Relaxed point defects in SiNaSr3S3 (I-43m)

Each is one defect in a periodic cell, named by the atoms that it adds and removes. Nearby atoms may have rearranged, and its site needn't be the most stable one. Unless it was free, the lattice is the bulk crystal's, which may come from another functional.

One S vacancy (Na8S23Si8Sr24), relaxed in r2SCAN:
63
Lattice="0 0 -11.9905 0 11.9905 0 11.9905 11.9905 -11.9905" pbc="T T T"
S 10.42 16.583 -22.404
Na 10.152 13.827 -22.141
Na 7.834 7.834 -19.816
S 7.576 10.585 -19.537
Sr 10.562 10.562 -19.507
S 10.585 19.567 -19.537
Sr 7.424 13.522 -19.413
S 10.417 13.554 -19.38
Sr 10.457 16.554 -19.418
Si 6.832 6.832 -17.108
Sr 4.58 13.538 -16.559
Sr 7.383 10.43 -16.548
Sr 10.43 19.373 -16.548
S 7.593 13.365 -16.417
Sr 10.583 13.448 -16.443
S 10.594 16.408 -16.413
Na 7.836 16.126 -16.138
Na 10.143 10.143 -13.95
Na 1.855 1.855 -13.833
S 1.576 4.603 -13.565
S 7.383 10.427 -13.553
S 4.603 13.566 -13.565
S 10.427 19.374 -13.553
Sr 4.573 4.573 -13.528
Sr 7.434 7.434 -13.535
S 4.424 7.572 -13.394
Sr 4.455 10.568 -13.41
Sr 7.54 13.412 -13.418
S 7.572 16.414 -13.394
Sr 10.568 16.446 -13.41
Si 11.129 12.841 -12.883
Si 0.851 0.851 -11.155
Si 11.124 11.124 -11.174
S 4.424 4.424 -10.591
Sr 1.43 4.465 -10.565
S 7.565 7.565 -10.585
Sr 7.533 10.558 -10.564
Sr 4.465 13.42 -10.565
Sr 10.558 19.524 -10.564
Sr 4.566 7.424 -10.461
Sr 7.424 16.556 -10.461
S 1.568 7.402 -10.416
S 4.592 10.42 -10.413
S 7.402 13.558 -10.416
Na 1.837 10.152 -10.15
Na 4.143 4.143 -7.846
S 1.396 4.424 -7.569
S 4.424 13.387 -7.569
Sr 1.428 1.428 -7.523
Sr 1.531 7.424 -7.423
S 1.563 10.417 -7.389
Sr 4.563 10.457 -7.428
Si 5.127 6.84 -6.843
Si 6.84 17.118 -6.843
Si 5.116 5.116 -5.138
S 1.588 1.588 -4.592
Sr 1.547 4.58 -4.568
Sr 1.457 10.583 -4.453
S 1.375 7.593 -4.426
S 4.418 10.594 -4.423
Na 4.136 7.836 -4.147
Sr 1.422 7.54 -1.427
Si 0.851 11.129 -0.892
